Relaxed structures: Fm-3m KCl(100) on P63mc GaN(10-10)

5 cells of KCl(100) on 6 of GaN(10-10), with [001] along [1-210]; the film is strained by +2.0% and −0.3% in the plane and +0.1% along its normal. The learned potential PET-MAD placed the film on the substrate, for up to three pairs of terminations. DFT then relaxed up to 6 Å on each side of the interface, with the rest of the substrate held and the rest of the film rigid, and the same atoms of each slab alone.

The interface (30 Cl, 84 Ga, 30 K and 84 N atoms), relaxed in r2SCAN+rVV10:
228
Lattice="-6.3647 0 0 -3.1824 -15.5482 0 0 0 50.4" pbc="T T F"
N -6.364 -12.324 7.279
N -3.182 -12.324 7.279
N -6.364 -7.141 7.279
N -3.182 -7.141 7.279
N -6.364 -1.958 7.279
N -3.182 -1.958 7.279
Ga -6.366 -10.533 7.543
Ga -3.184 -10.533 7.543
Ga -6.366 -5.351 7.543
Ga -3.184 -5.351 7.543
Ga -6.366 -0.168 7.543
Ga -3.184 -0.168 7.543
Ga -7.954 -12.943 8.083
Ga -4.772 -12.943 8.083
Ga -4.772 -7.76 8.083
Ga -1.59 -7.76 8.083
Ga -4.772 -2.578 8.083
Ga -1.59 -2.578 8.083
N -7.957 -14.89 8.157
N -4.774 -14.89 8.157
N -7.957 -9.707 8.157
N -4.774 -9.707 8.157
N -4.774 -4.525 8.157
N -1.592 -4.525 8.157
N -7.955 -12.325 10.004
N -4.773 -12.325 10.004
N -4.773 -7.143 10.004
N -1.59 -7.143 10.004
N -4.773 -1.96 10.004
N -1.59 -1.96 10.004
Ga -7.957 -10.385 10.058
Ga -4.774 -10.385 10.058
Ga -4.774 -5.203 10.058
Ga -1.592 -5.203 10.058
Ga -4.774 -0.02 10.058
Ga -1.592 -0.02 10.058
N -6.367 -14.902 10.921
N -3.184 -14.902 10.921
Ga -6.364 -12.943 10.911
Ga -3.181 -12.943 10.911
N -6.367 -9.719 10.921
N -3.184 -9.719 10.921
Ga -6.364 -7.76 10.911
Ga -3.181 -7.76 10.911
N -6.367 -4.537 10.921
N -3.184 -4.537 10.921
Ga -6.364 -2.577 10.911
Ga -3.181 -2.577 10.911
N -6.365 -12.318 12.76
N -3.182 -12.318 12.76
Ga -6.365 -10.366 12.76
Ga -3.182 -10.366 12.76
N -6.365 -7.135 12.76
N -3.182 -7.135 12.76
Ga -6.365 -5.183 12.76
Ga -3.182 -5.183 12.76
N -6.365 -1.953 12.76
N -3.182 -1.953 12.76
Ga -3.182 0 12.76
Ga 0 0 12.76
N -7.956 -14.909 13.679
N -4.774 -14.909 13.679
Ga -7.956 -12.957 13.679
Ga -4.774 -12.957 13.679
N -7.956 -9.727 13.679
N -4.774 -9.727 13.679
Ga -4.774 -7.774 13.679
Ga -1.591 -7.774 13.679
N -4.774 -4.544 13.679
N -1.591 -4.544 13.679
Ga -4.774 -2.592 13.679
Ga -1.591 -2.592 13.679
N -7.956 -12.318 15.516
N -4.774 -12.318 15.516
Ga -7.956 -10.366 15.516
Ga -4.774 -10.366 15.516
N -4.774 -7.135 15.516
N -1.591 -7.135 15.516
Ga -4.774 -5.183 15.516
Ga -1.591 -5.183 15.516
N -4.774 -1.953 15.516
N -1.591 -1.953 15.516
Ga -4.774 0 15.516
Ga -1.591 0 15.516
N -6.365 -14.909 16.435
N -3.182 -14.909 16.435
Ga -6.365 -12.957 16.435
Ga -3.182 -12.957 16.435
N -6.365 -9.727 16.435
N -3.182 -9.727 16.435
Ga -6.365 -7.774 16.435
Ga -3.182 -7.774 16.435
N -6.365 -4.544 16.435
N -3.182 -4.544 16.435
Ga -6.365 -2.592 16.435
Ga -3.182 -2.592 16.435
N -6.365 -12.318 18.272
N -3.182 -12.318 18.272
Ga -6.365 -10.366 18.272
Ga -3.182 -10.366 18.272
N -6.365 -7.135 18.272
N -3.182 -7.135 18.272
Ga -6.365 -5.183 18.272
Ga -3.182 -5.183 18.272
N -6.365 -1.953 18.272
N -3.182 -1.953 18.272
Ga -3.182 0 18.272
Ga 0 0 18.272
N -7.956 -14.909 19.191
N -4.774 -14.909 19.191
Ga -7.956 -12.957 19.191
Ga -4.774 -12.957 19.191
N -7.956 -9.727 19.191
N -4.774 -9.727 19.191
Ga -4.774 -7.774 19.191
Ga -1.591 -7.774 19.191
N -4.774 -4.544 19.191
N -1.591 -4.544 19.191
Ga -4.774 -2.592 19.191
Ga -1.591 -2.592 19.191
Ga -7.954 -15.535 21.03
Ga -4.774 -15.536 21.046
N -7.955 -12.302 21.022
N -4.775 -12.319 21.037
Ga -4.773 -10.363 21.036
Ga -7.956 -10.347 21.034
N -4.773 -7.124 21.02
N -1.592 -7.13 21.047
Ga -4.771 -5.168 21.031
Ga -1.592 -5.166 21.044
N -1.593 -1.95 21.041
N -4.772 -1.942 21.016
N -6.374 -14.913 21.939
N -3.171 -14.912 21.931
Ga -6.381 -12.975 21.91
Ga -3.166 -12.974 21.905
N -6.362 -9.727 21.935
N -3.184 -9.726 21.935
Ga -6.344 -7.788 21.905
Ga -3.204 -7.788 21.909
N -6.355 -4.547 21.933
N -3.19 -4.548 21.941
Ga -6.344 -2.605 21.902
Ga -3.203 -2.606 21.909
Ga -9.511 -15.519 23.846
N -6.38 -12.297 23.797
N -3.168 -12.298 23.783
Ga -6.365 -10.35 23.837
Ga -3.179 -10.352 23.837
N -6.317 -7.114 23.806
N -3.232 -7.115 23.815
Ga -6.338 -5.157 23.844
N -6.327 -1.922 23.782
N -3.221 -1.922 23.8
Ga -6.396 -15.517 23.861
Ga -3.204 -5.158 23.861
Ga -4.771 -13.139 24.348
Ga -7.954 -7.885 24.307
Ga -1.588 -2.728 24.292
N -4.767 -14.928 24.604
Ga -7.96 -13.031 24.603
N -7.954 -9.666 24.646
Ga -4.779 -7.968 24.598
N -1.585 -4.508 24.592
Ga -4.781 -2.715 24.604
N -7.958 -14.877 24.722
N -4.771 -9.806 24.679
N -4.775 -4.559 24.708
Cl -8.055 -11.931 26.908
Cl -4.897 -2.155 27.04
K -4.895 -11.304 27.216
Cl -4.898 -8.053 27.272
K -4.965 -5.128 27.423
K -8.159 -14.798 27.521
K -8.09 -8.55 27.499
K -1.745 -2.129 27.563
Cl -1.781 -5.431 27.797
Cl -4.973 -14.486 27.86
Cl -4.891 -11.382 30.498
K -8.073 -11.603 30.561
Cl -8.079 -8.518 30.603
K -4.897 -8.299 30.577
Cl -1.722 -2.168 30.636
Cl -8.106 -14.661 30.696
K -4.919 -14.554 30.741
K -1.735 -5.326 30.706
Cl -4.921 -5.23 30.672
K -4.905 -2.179 30.651
K -8.087 -14.614 33.756
Cl -4.905 -14.614 33.756
Cl -8.087 -11.504 33.756
K -4.905 -11.504 33.756
Cl -4.905 -8.395 33.756
K -1.722 -8.395 33.756
K -4.905 -5.285 33.756
Cl -1.722 -5.285 33.756
Cl -4.905 -2.176 33.756
K -1.722 -2.176 33.756
Cl -8.087 -14.614 36.878
K -4.905 -14.614 36.878
K -8.087 -11.504 36.878
Cl -4.905 -11.504 36.878
K -4.905 -8.395 36.878
Cl -1.722 -8.395 36.878
Cl -4.905 -5.285 36.878
K -1.722 -5.285 36.878
K -4.905 -2.176 36.878
Cl -1.722 -2.176 36.878
K -8.075 -14.606 40.003
Cl -4.91 -14.614 40.001
Cl -8.092 -11.505 40.001
K -4.892 -11.496 40.003
K -8.075 -8.386 40.003
Cl -4.91 -8.395 40.001
K -4.892 -5.277 40.003
Cl -1.728 -5.286 40.001
Cl -4.91 -2.176 40.001
K -1.71 -2.167 40.003
Cl -8.085 -14.615 43.119
K -4.902 -14.613 43.101
K -8.084 -11.504 43.101
Cl -4.903 -11.506 43.119
K -4.902 -8.394 43.101
Cl -1.72 -8.396 43.119
Cl -4.903 -5.287 43.119
K -1.72 -5.284 43.101
K -4.902 -2.175 43.101
Cl -1.72 -2.177 43.119

The strained slab of Fm-3m KCl(100) alone (30 Cl and 30 K atoms), relaxed in r2SCAN+rVV10:
60
Lattice="-6.3647 0 0 -3.1824 -15.5482 0 0 0 28.8" pbc="T T F"
K -8.081 -14.605 6.634
Cl -4.898 -14.607 6.606
Cl -8.079 -11.494 6.6
K -4.898 -11.493 6.63
K -8.08 -8.383 6.63
Cl -4.898 -8.383 6.606
K -4.896 -5.272 6.632
Cl -1.719 -5.275 6.604
Cl -4.899 -2.167 6.607
K -1.722 -2.166 6.628
Cl -8.085 -14.612 9.719
K -4.886 -14.619 9.714
K -8.077 -11.506 9.707
Cl -4.9 -11.507 9.717
K -4.903 -8.395 9.716
Cl -1.723 -8.396 9.718
Cl -4.904 -5.284 9.721
K -1.716 -5.287 9.712
K -4.895 -2.171 9.716
Cl -1.721 -2.176 9.716
K -8.085 -14.618 12.837
Cl -4.903 -14.618 12.837
Cl -8.085 -11.508 12.837
K -4.903 -11.508 12.837
Cl -4.903 -8.398 12.837
K -1.72 -8.398 12.837
K -4.903 -5.289 12.837
Cl -1.72 -5.289 12.837
Cl -4.903 -2.179 12.837
K -1.72 -2.179 12.837
Cl -8.085 -14.618 15.959
K -4.903 -14.618 15.959
K -8.085 -11.508 15.959
Cl -4.903 -11.508 15.959
K -4.903 -8.398 15.959
Cl -1.72 -8.398 15.959
Cl -4.903 -5.289 15.959
K -1.72 -5.289 15.959
K -4.903 -2.179 15.959
Cl -1.72 -2.179 15.959
K -8.073 -14.609 19.084
Cl -4.908 -14.618 19.082
Cl -8.09 -11.508 19.082
K -4.89 -11.499 19.084
K -8.073 -8.39 19.084
Cl -4.908 -8.399 19.082
K -4.89 -5.28 19.084
Cl -1.726 -5.289 19.082
Cl -4.908 -2.179 19.082
K -1.708 -2.171 19.084
Cl -8.083 -14.619 22.2
K -4.9 -14.617 22.182
K -8.082 -11.507 22.182
Cl -4.901 -11.509 22.2
Cl -8.083 -8.4 22.2
K -4.9 -8.398 22.182
Cl -4.901 -5.29 22.2
K -1.718 -5.288 22.182
K -4.9 -2.178 22.182
Cl -1.719 -2.18 22.2
